Trigonal RaSnCl6 from first principles

This crystal was derived from RaSnF6 (R-3; itself a constructed crystal) by replacing F by Cl.

The geometry is from HSE06 (VASP, 520 eV cutoff) under symmetry constraints. Values from r2SCAN (VASP), the machine-learned potential PET-MAD-S 1.6+D3(BJ) and revTPSS (VASP) follow a separate relaxation.

Computing times, on virtual CPUs of a shared Intel Xeon server
Method | k-points | One run
HSE06 (VASP) | 2×2×2 | 4.8 min on 1 CPU
r2SCAN (VASP) | 5×5×5 | 4.6 min on 2 CPUs
revTPSS (VASP) | 5×5×5 | 5 min on 2 CPUs
TASK (VASP) | 5×5×5 | 7.2 min on 1 CPU
r2SCANh (VASP) | 3×3×3 | 1.9 min on 16 CPUs
HSE06+BSE (VASP) | 4×4×4 | 15 min on 16 CPUs
PET-MAD-S 1.6+D3(BJ) | n/a | under 1 s on 1 CPU
One run is the wall time to compute the 8-atom cell from scratch, at fixed geometry with those k-points, plus any analysis of its bands, orbitals and charges, which differs between methods. Semilocal runs correct the energies, forces and stresses of HSE06 (VASP) and r2SCANh (VASP) for a coarse k-mesh, and a single run's time leaves them out. The time of a method with +BSE in its name includes its semilocal bands and screening, but not the run whose gap it borrows.

Spin-orbit coupling is left out of the properties listed below, though the crystal holds Ra. The HSE06 k-mesh is coarse, which can put its gap about 0.1 eV off.

The crystal is trigonal (R-3). Its primitive cell in fractional coordinates:
a, b, c = 6.228, 6.228, 6.228 Å; α, β, γ = 101.06°, 101.06°, 101.06°
Cl 0.7377 0.8366 0.4471
Cl 0.2623 0.1634 0.5529
Cl 0.4471 0.7377 0.8366
Cl 0.5529 0.2623 0.1634
Cl 0.8366 0.4471 0.7377
Cl 0.1634 0.5529 0.2623
Sn 0.5 0.5 0.5
Ra 0 0 0

Sn has 6 Cl at 2.44 Å.

Property | HSE06 | r2SCAN | PET-MAD-S 1.6+D3(BJ) | revTPSS
Band gap (eV) | 4.06 | 3.20 | n/a | 2.85
Formation energy (eV/atom) | −1.617 | −1.795 | −1.893 | −1.602
Volume per atom (Å³) | 28.25 | 27.27 | 26.80 | 27.66
Bulk modulus (GPa) | 17 | 24 | 24 | n/a
Harmonic-mean electron mass (m_e) | n/a | 0.697 | n/a | n/a
Harmonic-mean hole mass (m_e) | n/a | 2.02 | n/a | n/a
Shear modulus (GPa) | 7 | 12 | 12 | n/a
Debye temperature from elasticity (K) | 148 | 186 | 187 | n/a

In HSE06 the gap is indirect; the conduction edge is mainly Sn s and Cl p. TASK in the program VASP disagrees on the harmonic-mean electron mass, giving 0.888 m_e. Excitons were added by the Bethe-Salpeter equation (HSE06+BSE, in VASP), on r2SCAN bands moved rigidly to the gap of HSE06. In tests, such excitons' binding energies lay 10 to 90% above those of published calculations. The ions are held still. In a polar crystal their screening weakens the real binding, at times severalfold if it is well under 1 eV. The equation's k-mesh and limited bands can put its refractive index 5% off, or 10% near the absorption edge. HSE06's gap is often 1 to 3 eV too narrow in a wide-gap crystal, and about 1 eV in a thin film, which puts the excitons too low by as much, and an index up to 15% too high. In HSE06+BSE, the lowest direct exciton's binding energy is 1.46 eV, the lowest bright exciton's energy is 3.15 eV and the mean refractive index at 589 nm is 1.98. The binding energy counts from the smallest direct gap, and that exciton is dark or weak.

At 0 K, PBEsol in the program VASP finds no imaginary vibration at the zone centre.